Relaxed structures from a DFT study of Hf at the (10-11)[1-210] symmetric tilt grain boundary in hcp Ru

They can include metastable forms and reference structures, such as a clean host or a free molecule. Learned potentials proposed many of the starting structures, and made any amorphous part.

A periodic cell (HfRu95), relaxed in r2SCAN:
96
Lattice="10.8164 0 0 -5.4082 9.3673 0 0 0 12.787" pbc="T T T"
Hf -0.002 1.561 1.064
Ru 2.757 1.568 1.064
Ru 5.406 1.552 1.064
Ru 8.055 1.568 1.065
Ru -1.389 3.946 1.064
Ru 1.384 3.946 1.064
Ru 4.049 3.899 1.064
Ru 6.763 3.899 1.064
Ru -2.699 6.248 1.064
Ru -0.002 6.235 1.064
Ru 2.694 6.248 1.064
Ru 5.407 6.251 1.064
Ru -4.038 8.535 1.064
Ru 4.034 8.535 1.065
Ru -1.361 8.59 1.064
Ru 1.357 8.59 1.064
Ru 1.382 0.762 3.248
Ru 4.056 0.781 3.206
Ru 6.757 0.781 3.207
Ru 9.431 0.762 3.248
Ru 2.694 3.118 3.194
Ru 5.406 3.122 3.196
Ru 8.118 3.118 3.194
Ru -0.002 3.159 3.247
Ru -1.355 5.465 3.206
Ru 1.351 5.465 3.206
Ru 4.054 5.464 3.196
Ru 6.758 5.464 3.196
Ru -2.706 7.804 3.206
Ru -0.003 7.806 3.196
Ru 2.702 7.805 3.206
Ru 5.406 7.813 3.195
Ru -0.002 1.561 5.321
Ru 2.712 1.57 5.343
Ru 5.406 1.563 5.331
Ru 8.1 1.57 5.343
Ru -1.367 3.906 5.342
Ru 1.363 3.906 5.343
Ru 4.054 3.902 5.324
Ru 6.759 3.902 5.324
Ru -2.708 6.243 5.331
Ru -0.002 6.246 5.328
Ru 2.703 6.243 5.33
Ru 5.407 6.245 5.324
Ru -4.061 8.573 5.343
Ru -1.353 8.585 5.327
Ru 1.348 8.585 5.328
Ru 4.058 8.573 5.343
Ru 1.35 0.78 7.458
Ru 4.059 0.778 7.458
Ru 6.753 0.778 7.458
Ru 9.462 0.78 7.457
Ru -0.002 3.123 7.458
Ru 2.703 3.123 7.458
Ru 5.407 3.125 7.458
Ru 8.109 3.123 7.457
Ru -1.355 5.469 7.457
Ru 1.351 5.47 7.458
Ru 4.056 5.463 7.458
Ru 6.757 5.463 7.457
Ru -2.701 7.803 7.458
Ru -0.003 7.806 7.458
Ru 2.697 7.803 7.458
Ru 5.406 7.804 7.458
Ru -0.002 1.561 9.595
Ru 2.712 1.57 9.572
Ru 5.406 1.563 9.585
Ru 8.101 1.57 9.573
Ru -1.367 3.906 9.573
Ru 1.363 3.906 9.573
Ru 4.054 3.902 9.591
Ru 6.759 3.902 9.591
Ru -2.708 6.243 9.585
Ru -0.002 6.246 9.588
Ru 2.704 6.243 9.585
Ru 5.407 6.245 9.591
Ru -4.061 8.572 9.573
Ru -1.352 8.585 9.588
Ru 1.349 8.585 9.588
Ru 4.057 8.573 9.573
Ru 1.382 0.762 11.667
Ru 4.056 0.781 11.708
Ru 6.757 0.781 11.708
Ru 9.431 0.762 11.667
Ru 2.694 3.117 11.72
Ru 5.406 3.122 11.719
Ru 8.118 3.118 11.721
Ru -0.003 3.159 11.668
Ru -1.355 5.465 11.709
Ru 1.351 5.464 11.709
Ru 4.054 5.464 11.719
Ru 6.758 5.465 11.719
Ru -2.706 7.804 11.709
Ru -0.002 7.806 11.719
Ru 2.703 7.805 11.709
Ru 5.405 7.813 11.72

A periodic cell (HfRu96), relaxed in r2SCAN:
97
Lattice="10.8164 0 0 -5.4082 9.3673 0 0 0 12.787" pbc="T T T"
Ru -1.19 8.267 0.906
Ru 2.678 1.575 1.002
Ru 0.075 1.471 1.117
Ru 5.516 1.477 1.106
Ru 8.194 1.468 1.128
Ru -1.247 3.809 1.131
Ru 1.454 3.818 1.113
Ru 4.121 3.828 1.097
Ru 6.892 3.825 1.064
Ru -2.612 6.135 1.099
Ru 0.118 6.12 1.116
Ru 2.795 6.151 1.13
Ru 5.517 6.17 1.123
Ru -3.949 8.488 1.125
Ru 1.446 8.487 1.126
Ru 4.164 8.488 1.135
Ru 3.747 0.282 2.688
Ru 5.582 3.268 3.097
Ru 6.887 0.667 3.232
Ru 9.542 0.694 3.237
Ru 8.188 3.047 3.244
Ru 4.147 5.404 3.239
Ru 0.094 7.704 3.249
Ru 1.36 0.722 3.268
Ru 0.11 3.028 3.263
Ru 2.732 3.086 3.254
Ru -1.269 5.383 3.265
Ru 1.441 5.373 3.267
Ru 6.889 5.391 3.261
Ru -2.653 7.582 3.332
Ru 2.788 7.726 3.251
Ru 5.495 7.718 3.27
Ru 4.575 1.525 4.199
Ru 8.316 1.489 5.348
Ru 0.086 1.461 5.396
Ru -1.249 3.817 5.381
Ru 1.432 3.834 5.416
Ru 4.145 3.86 5.399
Ru 6.868 3.86 5.399
Ru 2.815 6.146 5.372
Ru 5.505 6.142 5.399
Ru -2.598 6.157 5.431
Ru 0.1 6.172 5.383
Ru 1.452 8.449 5.361
Ru -3.957 8.514 5.406
Ru -1.238 8.492 5.42
Ru 4.148 8.509 5.389
Ru 2.619 1.521 5.528
Ru 5.931 1.514 5.875
Ru 9.645 0.682 7.533
Ru 0.087 3.029 7.533
Ru 8.233 3.078 7.526
Ru -1.236 5.359 7.516
Ru 1.459 5.389 7.526
Ru 4.153 5.362 7.537
Ru 6.868 5.378 7.542
Ru 2.867 7.633 7.516
Ru -2.589 7.732 7.53
Ru 0.061 7.666 7.515
Ru 5.508 7.715 7.522
Ru 1.433 0.675 7.581
Ru 4.126 0.678 7.562
Ru 2.813 3.052 7.559
Ru 5.494 3.143 7.621
Hf 6.985 0.556 7.774
Ru -2.593 6.144 9.646
Ru 0.099 1.47 9.673
Ru 2.802 1.465 9.669
Ru 5.471 1.491 9.738
Ru -1.25 3.808 9.664
Ru 1.444 3.815 9.655
Ru 4.156 3.821 9.689
Ru 6.885 3.809 9.674
Ru 0.104 6.133 9.657
Ru 2.818 6.145 9.671
Ru 5.509 6.155 9.656
Ru -3.955 8.481 9.652
Ru -1.236 8.491 9.659
Ru 4.155 8.492 9.657
Ru 8.278 1.512 9.763
Ru 1.469 8.406 9.753
Ru 2.803 3.056 11.744
Ru -2.636 7.683 11.737
Ru 0.141 7.664 11.738
Ru 1.429 0.673 11.765
Ru 4.14 0.671 11.804
Ru 6.856 0.682 11.787
Ru 9.572 0.663 11.814
Ru 0.1 3.031 11.786
Ru 5.508 3.043 11.808
Ru 8.222 3.04 11.807
Ru -1.249 5.356 11.775
Ru 1.459 5.36 11.774
Ru 4.162 5.382 11.791
Ru 6.86 5.375 11.772
Ru 2.838 7.703 11.814
Ru 5.515 7.716 11.779

A periodic cell (HfRu139), relaxed in r2SCAN with the first 20 atoms held:
140
Lattice="6.7603 -4.8633 0 6.7603 4.8633 0 0 0 28.8611" pbc="T T T"
Ru 6.084 -2.667 0
Ru 8.788 -2.667 0
Ru 2.028 -0.428 0
Ru 4.732 -0.428 0
Ru 7.436 -0.428 0
Ru 10.14 -0.428 0
Ru 12.844 -0.428 0
Ru 4.732 2.196 0
Ru 7.436 2.196 0
Ru 10.14 2.196 0
Ru 7.436 -4.095 1.885
Ru 3.38 0.768 1.885
Ru 6.084 0.768 1.885
Ru 8.788 0.768 1.885
Ru 11.492 0.768 1.885
Ru 7.436 -4.095 26.977
Ru 3.38 0.768 26.977
Ru 6.084 0.768 26.977
Ru 8.788 0.768 26.977
Ru 11.492 0.768 26.977
Ru 4.731 -1.518 2.274
Ru 7.435 -1.518 2.274
Ru 10.139 -1.518 2.273
Ru 6.083 3.345 2.273
Ru 8.786 3.345 2.273
Ru 6.083 -3.008 3.971
Ru 8.789 -3.009 3.969
Ru 4.732 1.854 3.968
Ru 7.435 1.854 3.968
Ru 10.139 1.855 3.969
Ru 0.674 -0.391 4.291
Ru 3.38 -0.392 4.291
Ru 6.083 -0.392 4.29
Ru 8.787 -0.392 4.29
Ru 11.492 -0.391 4.291
Ru 4.733 -1.881 6.006
Ru 7.434 -1.881 6.006
Ru 10.139 -1.879 6.007
Ru 6.083 2.983 6.007
Ru 8.787 2.984 6.007
Ru 6.082 -4.125 6.354
Ru 2.025 0.742 6.353
Ru 4.73 0.741 6.353
Ru 7.434 0.741 6.353
Ru 10.139 0.742 6.353
Ru 3.377 -0.751 8.054
Ru 6.083 -0.757 8.059
Ru 8.789 -0.75 8.053
Ru 11.49 -0.754 8.053
Ru 7.436 4.11 8.053
Ru 4.728 -2.995 8.4
Ru 7.436 -2.995 8.4
Ru 3.378 1.868 8.395
Ru 6.082 1.867 8.401
Ru 8.785 1.868 8.395
Ru 2.034 0.38 10.114
Ru 4.732 0.382 10.101
Ru 7.433 0.382 10.1
Ru 10.13 0.38 10.114
Ru 12.842 0.369 10.126
Ru 3.38 -1.873 10.437
Ru 6.081 -1.873 10.449
Ru 8.783 -1.874 10.437
Ru 4.723 2.992 10.443
Ru 7.439 2.993 10.442
Ru 4.725 -3.379 12.125
Ru 7.44 -3.378 12.126
Ru 6.082 1.491 12.136
Ru 3.369 1.513 12.16
Ru 8.795 1.512 12.159
Ru 2.03 -0.787 12.53
Ru 10.132 -0.787 12.53
Ru 4.706 -0.744 12.481
Ru 7.456 -0.743 12.481
Ru 6.081 4.09 12.538
Ru 3.318 -2.232 14.431
Hf 6.082 -2.208 14.431
Ru 8.845 -2.233 14.432
Ru 0.686 0.365 14.431
Ru 3.397 0.374 14.43
Ru 8.765 0.375 14.43
Ru 11.476 0.365 14.431
Ru 6.081 0.457 14.431
Ru 4.726 2.634 14.431
Ru 7.437 2.635 14.431
Ru 2.03 -0.787 16.331
Ru 10.131 -0.787 16.331
Ru 6.08 4.09 16.323
Ru 4.705 -0.743 16.38
Ru 7.455 -0.743 16.381
Ru 4.725 -3.378 16.736
Ru 7.44 -3.377 16.736
Ru 3.369 1.513 16.702
Ru 6.082 1.492 16.725
Ru 8.795 1.513 16.702
Ru 3.38 -1.873 18.424
Ru 6.082 -1.873 18.412
Ru 8.783 -1.874 18.424
Ru 4.723 2.992 18.419
Ru 7.439 2.993 18.419
Ru 2.033 0.379 18.747
Ru 10.13 0.38 18.747
Ru 12.842 0.368 18.735
Ru 4.732 0.381 18.761
Ru 7.432 0.381 18.761
Ru 4.728 -2.996 20.461
Ru 7.435 -2.996 20.461
Ru 3.378 1.867 20.466
Ru 6.082 1.866 20.46
Ru 8.785 1.867 20.466
Ru 3.376 -0.752 20.808
Ru 6.082 -0.758 20.802
Ru 8.789 -0.751 20.808
Ru 11.49 -0.755 20.809
Ru 7.435 4.109 20.809
Ru 6.082 -4.125 22.508
Ru 2.026 0.743 22.508
Ru 4.73 0.742 22.508
Ru 7.434 0.742 22.508
Ru 10.139 0.742 22.509
Ru 4.733 -1.881 22.856
Ru 7.434 -1.881 22.856
Ru 10.14 -1.878 22.855
Ru 6.083 2.984 22.855
Ru 8.787 2.985 22.855
Ru 0.675 -0.391 24.571
Ru 3.38 -0.392 24.572
Ru 6.083 -0.392 24.572
Ru 8.787 -0.392 24.572
Ru 11.492 -0.391 24.572
Ru 6.083 -3.008 24.891
Ru 8.788 -3.009 24.893
Ru 4.732 1.854 24.893
Ru 7.435 1.854 24.893
Ru 10.139 1.854 24.893
Ru 4.731 -1.519 26.588
Ru 7.435 -1.519 26.588
Ru 10.139 -1.519 26.588
Ru 6.083 3.344 26.588
Ru 8.787 3.344 26.589

A periodic cell (HfRu139), relaxed in r2SCAN with the first 20 atoms held:
140
Lattice="6.7603 -4.8633 0 6.7603 4.8633 0 0 0 28.8611" pbc="T T T"
Ru 6.084 -2.667 0
Ru 8.788 -2.667 0
Ru 2.028 -0.428 0
Ru 4.732 -0.428 0
Ru 7.436 -0.428 0
Ru 10.14 -0.428 0
Ru 12.844 -0.428 0
Ru 4.732 2.196 0
Ru 7.436 2.196 0
Ru 10.14 2.196 0
Ru 7.436 -4.095 1.885
Ru 3.38 0.768 1.885
Ru 6.084 0.768 1.885
Ru 8.788 0.768 1.885
Ru 11.492 0.768 1.885
Ru 7.436 -4.095 26.977
Ru 3.38 0.768 26.977
Ru 6.084 0.768 26.977
Ru 8.788 0.768 26.977
Ru 11.492 0.768 26.977
Ru 4.731 -1.518 2.274
Ru 7.435 -1.519 2.274
Ru 10.138 -1.518 2.273
Ru 6.083 3.346 2.273
Ru 8.787 3.346 2.273
Ru 6.086 -3.009 3.966
Ru 8.785 -3.009 3.966
Ru 4.732 1.857 3.97
Ru 7.435 1.857 3.97
Ru 10.139 1.856 3.97
Ru 0.675 -0.392 4.29
Ru 3.378 -0.388 4.29
Ru 6.083 -0.391 4.291
Ru 8.787 -0.391 4.291
Ru 11.492 -0.388 4.29
Ru 4.727 -1.876 6.006
Ru 7.435 -1.88 6.014
Ru 10.143 -1.876 6.006
Ru 6.082 2.986 6.003
Ru 8.787 2.986 6.003
Ru 4.73 0.744 6.349
Ru 10.138 0.744 6.349
Ru 6.081 -4.118 6.353
Ru 2.027 0.745 6.353
Ru 7.434 0.742 6.356
Ru 6.088 -0.745 8.036
Ru 8.782 -0.745 8.036
Ru 3.384 -0.747 8.06
Ru 11.485 -0.747 8.06
Ru 7.435 4.106 8.066
Ru 4.733 -2.99 8.393
Ru 7.433 -2.993 8.419
Ru 3.373 1.873 8.393
Ru 6.08 1.869 8.404
Ru 8.787 1.869 8.404
Ru 2.039 0.355 10.086
Ru 4.716 0.391 10.125
Ru 7.433 0.364 10.126
Ru 10.152 0.391 10.125
Ru 12.828 0.355 10.086
Ru 6.053 -1.837 10.413
Ru 8.815 -1.836 10.413
Ru 3.37 -1.874 10.453
Ru 4.736 2.989 10.453
Ru 7.434 3.004 10.452
Ru 6.082 1.491 12.142
Ru 8.786 1.49 12.142
Ru 4.682 -3.367 12.168
Hf 7.434 -3.323 12.209
Ru 3.427 1.496 12.168
Ru 4.747 -0.8 12.55
Ru 10.118 -0.8 12.55
Ru 7.432 -0.684 12.54
Ru 2.054 -0.843 12.56
Ru 6.051 4.021 12.56
Ru 3.364 0.394 14.434
Ru 6.074 0.408 14.444
Ru 8.792 0.408 14.444
Ru 11.503 0.394 14.434
Ru 7.433 2.65 14.399
Ru 3.396 -2.229 14.46
Ru 6.064 -2.21 14.519
Ru 8.802 -2.21 14.52
Ru 0.673 0.37 14.49
Ru 4.71 2.634 14.458
Ru 4.721 -0.776 16.34
Ru 7.432 -0.781 16.335
Ru 10.144 -0.776 16.34
Ru 2.026 -0.784 16.356
Ru 6.078 4.08 16.357
Ru 4.729 -3.366 16.715
Ru 7.434 -3.355 16.732
Ru 3.378 1.497 16.715
Ru 6.081 1.504 16.729
Ru 8.786 1.504 16.729
Ru 3.379 -1.871 18.421
Ru 6.079 -1.871 18.423
Ru 8.788 -1.871 18.423
Ru 4.727 2.993 18.422
Ru 7.433 2.99 18.427
Ru 4.731 0.378 18.745
Ru 7.433 0.374 18.745
Ru 10.135 0.378 18.745
Ru 2.026 0.373 18.752
Ru 12.841 0.373 18.752
Ru 4.73 -3.001 20.462
Ru 7.433 -2.998 20.462
Ru 3.376 1.862 20.463
Ru 6.081 1.865 20.464
Ru 8.785 1.865 20.463
Ru 3.378 -0.757 20.808
Ru 6.081 -0.756 20.808
Ru 8.787 -0.756 20.808
Ru 11.49 -0.757 20.808
Ru 7.434 4.106 20.809
Ru 6.082 -4.123 22.509
Ru 2.026 0.741 22.509
Ru 4.73 0.74 22.509
Ru 7.434 0.74 22.509
Ru 10.138 0.74 22.509
Ru 4.732 -1.881 22.855
Ru 7.435 -1.88 22.856
Ru 10.139 -1.881 22.856
Ru 6.083 2.983 22.855
Ru 8.788 2.983 22.855
Ru 0.675 -0.392 24.572
Ru 3.379 -0.393 24.572
Ru 6.083 -0.392 24.571
Ru 8.787 -0.392 24.571
Ru 11.491 -0.393 24.572
Ru 6.083 -3.01 24.893
Ru 8.787 -3.01 24.893
Ru 4.731 1.854 24.894
Ru 7.435 1.854 24.893
Ru 10.139 1.854 24.894
Ru 4.731 -1.52 26.589
Ru 7.435 -1.52 26.588
Ru 10.139 -1.52 26.589
Ru 6.083 3.344 26.588
Ru 8.787 3.344 26.588

A periodic cell (HfRu139), relaxed in r2SCAN with the first 20 atoms held:
140
Lattice="6.7603 -4.8633 0 6.7603 4.8633 0 0 0 28.8611" pbc="T T T"
Ru 6.084 -2.667 0
Ru 8.788 -2.667 0
Ru 2.028 -0.428 0
Ru 4.732 -0.428 0
Ru 7.436 -0.428 0
Ru 10.14 -0.428 0
Ru 12.844 -0.428 0
Ru 4.732 2.196 0
Ru 7.436 2.196 0
Ru 10.14 2.196 0
Ru 7.436 -4.095 1.885
Ru 3.38 0.768 1.885
Ru 6.084 0.768 1.885
Ru 8.788 0.768 1.885
Ru 11.492 0.768 1.885
Ru 7.436 -4.095 26.977
Ru 3.38 0.768 26.977
Ru 6.084 0.768 26.977
Ru 8.788 0.768 26.977
Ru 11.492 0.768 26.977
Ru 4.73 -1.519 2.273
Ru 7.435 -1.518 2.276
Ru 10.139 -1.519 2.273
Ru 6.083 3.345 2.273
Ru 8.787 3.345 2.273
Ru 6.084 -3.008 3.968
Ru 8.788 -3.008 3.968
Ru 4.732 1.855 3.97
Ru 7.436 1.854 3.97
Ru 10.139 1.855 3.97
Ru 0.675 -0.39 4.29
Ru 3.378 -0.391 4.291
Ru 6.085 -0.393 4.29
Ru 8.786 -0.393 4.29
Ru 11.492 -0.391 4.291
Ru 4.731 -1.882 6.006
Ru 7.435 -1.88 6.011
Ru 10.14 -1.882 6.006
Ru 6.082 2.984 6.005
Ru 8.789 2.984 6.005
Ru 6.082 -4.126 6.35
Ru 2.027 0.738 6.35
Ru 4.726 0.741 6.354
Ru 7.434 0.74 6.356
Ru 10.143 0.741 6.354
Ru 3.381 -0.761 8.055
Ru 11.49 -0.761 8.055
Ru 6.079 -0.749 8.052
Ru 8.791 -0.749 8.052
Ru 7.435 4.104 8.061
Ru 4.73 -3.003 8.398
Ru 7.434 -3.006 8.41
Ru 3.378 1.86 8.398
Ru 6.077 1.875 8.395
Ru 8.792 1.875 8.395
Ru 2.027 0.365 10.126
Ru 4.739 0.382 10.136
Ru 7.435 0.403 10.089
Ru 10.129 0.381 10.137
Ru 12.842 0.366 10.126
Ru 3.39 -1.865 10.44
Ru 6.053 -1.884 10.412
Ru 8.816 -1.885 10.412
Ru 4.718 2.999 10.44
Ru 7.434 2.972 10.465
Ru 7.435 -3.458 12.139
Ru 4.748 -3.351 12.155
Ru 3.361 1.513 12.156
Ru 6.057 1.535 12.16
Ru 8.813 1.535 12.16
Ru 4.673 -0.783 12.537
Hf 7.433 -0.849 12.528
Ru 10.193 -0.783 12.537
Ru 2.029 -0.788 12.56
Ru 6.077 4.076 12.56
Ru 3.381 -2.204 14.444
Ru 0.673 0.402 14.448
Ru 3.385 0.408 14.44
Ru 11.483 0.409 14.44
Ru 4.726 2.659 14.442
Ru 6.068 -2.243 14.531
Ru 8.8 -2.243 14.531
Ru 6.073 0.431 14.463
Ru 8.793 0.431 14.463
Ru 7.434 2.639 14.458
Ru 2.025 -0.774 16.336
Ru 4.727 -0.773 16.346
Ru 7.432 -0.781 16.322
Ru 10.138 -0.773 16.346
Ru 6.08 4.09 16.336
Ru 4.725 -3.354 16.724
Ru 7.434 -3.357 16.716
Ru 3.382 1.51 16.724
Ru 6.085 1.515 16.74
Ru 8.783 1.514 16.74
Ru 3.381 -1.864 18.427
Ru 6.081 -1.864 18.424
Ru 8.786 -1.865 18.424
Ru 4.726 2.999 18.427
Ru 7.434 2.994 18.419
Ru 2.027 0.378 18.749
Ru 4.729 0.382 18.749
Ru 7.434 0.38 18.742
Ru 10.138 0.382 18.749
Ru 12.84 0.378 18.749
Ru 4.73 -2.993 20.462
Ru 7.433 -2.997 20.462
Ru 3.376 1.87 20.462
Ru 6.081 1.868 20.463
Ru 8.785 1.868 20.463
Ru 3.377 -0.751 20.808
Ru 6.084 -0.751 20.811
Ru 8.784 -0.752 20.811
Ru 11.491 -0.752 20.808
Ru 7.434 4.111 20.806
Ru 6.083 -4.119 22.509
Ru 2.025 0.744 22.509
Ru 4.73 0.743 22.509
Ru 7.434 0.743 22.509
Ru 10.138 0.744 22.509
Ru 4.731 -1.877 22.856
Ru 7.435 -1.876 22.854
Ru 10.139 -1.877 22.856
Ru 6.083 2.986 22.856
Ru 8.787 2.987 22.856
Ru 0.675 -0.39 24.572
Ru 3.379 -0.39 24.572
Ru 6.083 -0.39 24.571
Ru 8.787 -0.39 24.571
Ru 11.491 -0.39 24.572
Ru 6.083 -3.008 24.894
Ru 8.787 -3.008 24.894
Ru 4.731 1.856 24.892
Ru 7.435 1.857 24.893
Ru 10.139 1.856 24.893
Ru 4.73 -1.519 26.589
Ru 7.435 -1.519 26.588
Ru 10.139 -1.519 26.588
Ru 6.083 3.344 26.588
Ru 8.787 3.345 26.588

A periodic cell (HfRu139), relaxed in r2SCAN with the first 20 atoms held:
140
Lattice="6.7603 -4.8633 0 6.7603 4.8633 0 0 0 28.8611" pbc="T T T"
Ru 6.084 -2.667 0
Ru 8.788 -2.667 0
Ru 2.028 -0.428 0
Ru 4.732 -0.428 0
Ru 7.436 -0.428 0
Ru 10.14 -0.428 0
Ru 12.844 -0.428 0
Ru 4.732 2.196 0
Ru 7.436 2.196 0
Ru 10.14 2.196 0
Ru 7.436 -4.095 1.885
Ru 3.38 0.768 1.885
Ru 6.084 0.768 1.885
Ru 8.788 0.768 1.885
Ru 11.492 0.768 1.885
Ru 7.436 -4.095 26.977
Ru 3.38 0.768 26.977
Ru 6.084 0.768 26.977
Ru 8.788 0.768 26.977
Ru 11.492 0.768 26.977
Ru 4.73 -1.518 2.274
Ru 7.434 -1.517 2.275
Ru 10.139 -1.518 2.274
Ru 6.082 3.345 2.273
Ru 8.787 3.344 2.272
Ru 6.083 -3.008 3.967
Ru 8.788 -3.008 3.967
Ru 4.731 1.855 3.969
Ru 7.435 1.856 3.969
Ru 10.139 1.855 3.969
Ru 0.675 -0.39 4.293
Ru 3.379 -0.391 4.291
Ru 6.083 -0.391 4.29
Ru 8.786 -0.391 4.29
Ru 11.491 -0.391 4.29
Ru 4.731 -1.878 6.009
Ru 7.435 -1.881 6.007
Ru 10.138 -1.878 6.009
Ru 6.083 2.984 6.006
Ru 8.787 2.984 6.006
Ru 6.083 -4.123 6.351
Ru 2.024 0.74 6.351
Ru 4.73 0.742 6.354
Ru 7.434 0.744 6.353
Ru 10.137 0.742 6.354
Ru 6.082 -0.752 8.05
Ru 8.787 -0.752 8.049
Ru 3.378 -0.754 8.053
Ru 11.491 -0.753 8.053
Ru 7.434 4.112 8.056
Ru 4.727 -2.994 8.4
Ru 7.433 -2.993 8.402
Ru 3.38 1.869 8.399
Ru 6.081 1.866 8.396
Ru 8.786 1.865 8.397
Ru 2.029 0.384 10.115
Ru 4.73 0.377 10.114
Ru 7.433 0.379 10.123
Ru 10.138 0.377 10.114
Ru 12.838 0.384 10.116
Ru 3.374 -1.874 10.442
Ru 6.071 -1.854 10.43
Ru 8.795 -1.854 10.43
Ru 4.731 2.989 10.442
Ru 7.433 2.99 10.456
Ru 4.738 -3.366 12.145
Ru 7.434 -3.334 12.092
Ru 3.368 1.497 12.145
Ru 6.081 1.494 12.15
Ru 8.786 1.494 12.15
Ru 2.075 -0.808 12.486
Ru 4.728 -0.779 12.522
Ru 7.432 -0.791 12.549
Ru 10.136 -0.779 12.522
Ru 6.029 4.055 12.487
Ru 3.361 -2.185 14.431
Ru 6.067 -2.16 14.431
Ru 8.799 -2.161 14.43
Hf 0.673 0.41 14.43
Ru 3.42 0.421 14.43
Ru 6.075 0.415 14.43
Ru 8.79 0.416 14.43
Ru 11.445 0.42 14.431
Ru 7.433 2.585 14.43
Ru 4.745 2.679 14.431
Ru 4.727 -0.78 16.339
Ru 7.432 -0.79 16.312
Ru 10.136 -0.78 16.339
Ru 2.075 -0.808 16.375
Ru 6.029 4.055 16.374
Ru 4.738 -3.365 16.716
Ru 3.368 1.497 16.716
Ru 6.08 1.494 16.711
Ru 8.785 1.494 16.711
Ru 7.433 -3.332 16.769
Ru 3.374 -1.874 18.419
Ru 6.07 -1.854 18.432
Ru 8.795 -1.854 18.431
Ru 4.731 2.989 18.42
Ru 7.433 2.99 18.405
Ru 2.028 0.384 18.745
Ru 4.729 0.376 18.747
Ru 7.432 0.378 18.738
Ru 10.137 0.376 18.747
Ru 12.838 0.384 18.745
Ru 4.726 -2.996 20.461
Ru 7.433 -2.994 20.459
Ru 3.379 1.868 20.462
Ru 6.08 1.864 20.464
Ru 8.785 1.864 20.464
Ru 3.377 -0.755 20.809
Ru 6.081 -0.752 20.812
Ru 8.786 -0.753 20.812
Ru 11.49 -0.754 20.808
Ru 7.434 4.111 20.805
Ru 6.083 -4.123 22.51
Ru 2.025 0.741 22.51
Ru 4.73 0.743 22.507
Ru 7.434 0.744 22.509
Ru 10.137 0.743 22.507
Ru 4.731 -1.877 22.853
Ru 7.435 -1.88 22.855
Ru 10.138 -1.878 22.853
Ru 6.083 2.985 22.856
Ru 8.786 2.985 22.855
Ru 0.675 -0.389 24.57
Ru 3.379 -0.391 24.571
Ru 6.083 -0.391 24.572
Ru 8.787 -0.391 24.572
Ru 11.491 -0.391 24.571
Ru 6.082 -3.009 24.894
Ru 8.788 -3.009 24.894
Ru 4.731 1.854 24.893
Ru 7.435 1.855 24.893
Ru 10.139 1.855 24.893
Ru 4.73 -1.519 26.588
Ru 7.435 -1.518 26.587
Ru 10.139 -1.519 26.588
Ru 6.082 3.344 26.589
Ru 8.787 3.343 26.589
